Relaxed surfaces of FeRh3Bi12 (R-3)

Miller indices refer to the conventional cell with roughly a = 13.5 Å, c = 8.2 Å. A slab's termination, or an adsorbate's site, needn't be the most stable one. Unless it was free, the lattice is the bulk crystal's, which may come from another functional.

A (02-21) slab (36 Bi, 3 Fe and 9 Rh atoms), relaxed in LDA:
48
Lattice="9.4997 0 0 -0.0069 9.4997 0 0 0 28.8251" pbc="T T F"
Bi 0.099 3.112 8.042
Bi 0.005 6.416 8.047
Bi 6.328 9.496 8.697
Bi 3.111 0.07 8.826
Bi 4.693 3.213 9.094
Bi 4.744 6.233 9.056
Fe 2.306 2.338 9.605
Rh 7.227 2.331 9.579
Rh 2.287 7.145 9.589
Rh 7.197 7.147 9.595
Bi 1.687 4.693 10.448
Bi 7.914 4.735 10.492
Bi 0.06 1.454 10.635
Bi -0.007 8.009 10.726
Bi 6.281 1.529 11.982
Bi 3.224 1.627 11.958
Bi 3.232 7.971 12.002
Bi 6.293 7.89 12.052
Bi 1.504 4.742 13.538
Bi 7.889 4.804 13.592
Bi 9.492 1.469 13.752
Bi 9.426 7.955 13.871
Rh 2.368 2.37 14.413
Rh 7.118 2.37 14.413
Rh 2.365 7.12 14.413
Fe 7.114 7.12 14.413
Bi 4.803 6.285 14.954
Bi 4.743 3.271 15.073
Bi 6.34 9.435 15.233
Bi 3.225 9.497 15.287
Bi 7.955 3.21 16.843
Bi 1.497 6.268 16.823
Bi 7.936 6.349 16.773
Bi 1.512 3.113 16.867
Bi 4.736 6.23 18.099
Bi 4.676 3.285 18.19
Bi 6.322 0.005 18.333
Bi 3.049 0.046 18.377
Fe 2.43 2.402 19.22
Rh 7.009 2.408 19.246
Rh 2.442 7.094 19.236
Rh 7.032 7.093 19.231
Bi 0.043 1.527 19.731
Bi 9.485 8.006 19.769
Bi 1.626 4.669 19.999
Bi 7.901 4.743 20.128
Bi 4.637 1.627 20.783
Bi 4.724 7.823 20.779

A (11-20) slab (48 Bi, 4 Fe and 12 Rh atoms), relaxed in LDA:
64
Lattice="9.4997 0 0 -0.0137 13.4297 0 0 0 27.8994" pbc="T T F"
Rh 7.021 3.86 7.702
Bi 7.249 6.56 7.931
Bi 6.378 1.338 8.217
Bi 0.01 3.518 8.296
Bi 5.261 9.982 8.315
Bi 3.329 1.463 8.406
Bi 0.316 8.022 8.665
Bi 3.01 4.568 9.288
Fe 7.315 8.791 9.35
Bi 1.7 11.077 9.405
Bi 8.169 11.175 9.472
Bi 5.923 4.272 9.981
Rh 2.42 0.017 10.443
Rh 7.184 0.013 10.436
Bi 0.034 1.279 10.365
Bi 4.804 12.218 10.422
Rh 2.211 6.823 10.521
Bi 4.713 8.004 10.562
Bi 9.423 5.434 10.69
Rh 7.025 6.59 10.689
Bi 3.231 2.267 11.654
Bi 7.992 8.809 11.834
Bi 1.529 9.073 11.791
Bi 6.263 1.962 11.967
Bi 9.4 3.26 12.834
Bi 3.179 5.633 12.76
Bi 4.732 10.24 12.775
Bi 8.003 12.345 12.803
Bi 1.644 12.387 12.801
Bi 6.342 5.54 13.06
Rh 2.36 3.35 13.933
Fe 2.412 10.176 13.911
Fe 7.074 3.253 13.989
Rh 7.126 10.079 13.966
Bi 3.144 7.89 14.839
Bi 7.842 1.043 15.099
Bi 1.483 1.084 15.097
Bi 4.754 3.19 15.124
Bi 6.307 7.796 15.139
Bi 0.086 10.169 15.065
Bi 3.223 11.468 15.933
Bi 7.957 4.356 16.109
Bi 1.494 4.621 16.065
Bi 6.255 11.163 16.245
Rh 2.461 6.84 17.21
Bi 0.063 7.996 17.21
Bi 4.773 5.425 17.337
Rh 7.275 6.606 17.378
Bi 4.682 1.212 17.477
Bi 9.451 12.151 17.534
Rh 2.302 13.417 17.463
Rh 7.065 13.412 17.457
Bi 3.563 9.158 17.918
Bi 1.317 2.255 18.427
Bi 7.785 2.352 18.495
Fe 2.171 4.639 18.549
Bi 6.476 8.862 18.611
Bi 9.17 5.408 19.234
Bi 6.156 11.967 19.493
Bi 4.225 3.448 19.584
Bi 9.476 9.911 19.604
Bi 3.108 12.091 19.682
Bi 2.237 6.87 19.969
Rh 2.465 9.57 20.198

A (3-2-12) slab (48 Bi, 4 Fe and 12 Rh atoms), relaxed in LDA with the first 26 atoms held:
64
Lattice="9.4997 0 0 -4.7567 15.0235 0 0 0 26.0573" pbc="T T F"
Bi 1.525 11.949 11.273
Bi -1.508 12.074 11.256
Rh 2.368 6.007 11.735
Rh 7.118 6.007 11.735
Bi 6.264 8.535 11.655
Bi 3.107 8.581 11.707
Bi 1.63 3.432 11.764
Bi 7.971 3.478 11.816
Bi 3.211 0.065 12.197
Bi 1.488 14.964 12.214
Bi -0.006 6.567 12.82
Bi 4.682 11.545 12.801
Rh -2.385 10.513 13.237
Fe 2.365 10.513 13.237
Bi 0.048 9.481 13.672
Bi 4.735 14.459 13.653
Bi 6.275 5.938 14.276
Bi 3.241 6.062 14.259
Bi 1.515 2.524 14.658
Bi 7.856 2.57 14.71
Rh -2.389 15.019 14.739
Rh 2.361 15.019 14.739
Bi 1.623 12.445 14.767
Bi -1.535 12.491 14.819
Bi 6.238 8.953 15.218
Bi 3.204 9.077 15.201
Bi 5.281 4.915 7.846
Bi -0.031 11.065 8.049
Rh 4.182 7.336 8.097
Bi 1.701 3.008 8.256
Bi 8.125 3.097 8.277
Bi 6.2 9.354 8.54
Bi 1.496 14.543 8.572
Bi -1.656 14.473 8.74
Bi 3 9.535 8.807
Rh -2.361 11.916 8.814
Rh 2.248 12.083 8.801
Bi 2.068 6.045 9.062
Bi -1.205 6 9.317
Fe 5.958 6.892 9.447
Bi 4.712 12.496 9.752
Bi 4.697 2.432 9.907
Fe 2.374 1.468 10.19
Rh 7.149 1.491 10.181
Bi 0.063 0.42 10.639
Bi 4.745 5.204 11.04
Bi 4.756 0.589 15.798
Bi -0.08 5.561 15.854
Rh 2.358 4.514 16.256
Fe 7.082 4.503 16.281
Bi 4.79 3.542 16.416
Bi -0.037 8.506 16.722
Bi 8.041 0.121 17.227
Bi -3.05 14.88 17.309
Bi 6.269 6.462 17.721
Rh -2.488 8.998 17.683
Rh 2.425 9.035 17.671
Bi -1.711 11.578 17.731
Bi 1.349 11.551 17.654
Bi 3.163 6.518 17.87
Bi 1.516 2.832 18.163
Bi 7.983 3.027 18.185
Bi 4.726 9.741 18.556
Bi 0.622 14.402 18.554

A (4-3-11) slab (48 Bi, 4 Fe and 12 Rh atoms), relaxed in LDA with the first 22 atoms held:
64
Lattice="9.4997 0 0 4.7636 15.017 0 0 0 26.5698" pbc="T T F"
Rh 2.378 3.003 11.267
Fe 7.128 3.003 11.267
Bi 4.765 12.429 12.208
Bi 4.811 2.566 12.299
Bi 7.985 7.427 12.293
Bi 11.143 7.478 12.339
Bi 7.968 1.038 12.701
Bi 8.012 10.989 12.712
Bi 1.502 1.021 12.826
Bi 11.045 10.972 12.837
Rh 7.138 13.514 12.769
Rh 11.888 13.514 12.769
Bi 7.87 4.532 13.199
Bi 1.528 4.584 13.245
Bi 4.702 9.444 13.239
Bi 9.512 14.599 13.33
Rh 7.135 9.008 14.271
Fe 11.885 9.008 14.271
Bi 4.758 3.417 15.212
Bi 9.568 8.571 15.303
Bi 12.742 13.432 15.297
Bi 6.4 13.484 15.343
Bi 9.377 12.127 7.514
Fe 7.175 12.049 8.522
Rh 11.764 12.04 8.472
Bi 3.275 1.615 9.172
Bi 6.345 1.648 9.233
Bi 9.475 6.437 9.187
Bi 4.776 11.625 9.253
Rh 7.154 7.488 9.842
Rh 11.814 7.482 9.838
Bi 7.924 10.021 9.762
Bi 3.285 5.069 9.862
Bi 10.999 10.006 9.883
Bi 6.215 5.075 10.142
Bi 4.728 8.601 10.239
Bi 7.852 13.733 10.214
Bi 11.01 13.762 10.262
Bi 9.431 3.563 10.366
Bi 3.218 7.028 15.672
Bi 8.019 1.991 15.757
Rh 2.356 4.51 15.776
Rh 7.149 4.504 15.787
Bi 6.262 7.003 15.771
Bi 1.539 1.965 15.874
Bi 12.664 10.512 16.156
Bi 6.259 10.567 16.212
Bi 4.719 0.488 16.302
Bi 9.502 5.643 16.49
Fe 7.122 15.004 17.335
Rh 11.926 15.005 17.313
Bi 9.528 9.666 18.13
Bi 6.235 4.432 18.276
Bi 3.164 4.529 18.298
Bi 4.843 14.451 18.253
Bi 8.027 12.934 18.486
Bi 3.289 7.915 18.609
Bi 10.99 12.889 18.595
Bi 6.359 7.903 18.675
Rh 7.09 10.476 18.67
Rh 11.976 10.46 18.667
Bi 3.261 1.548 19.157
Bi 6.303 1.545 19.304
Bi 4.783 11.516 19.353
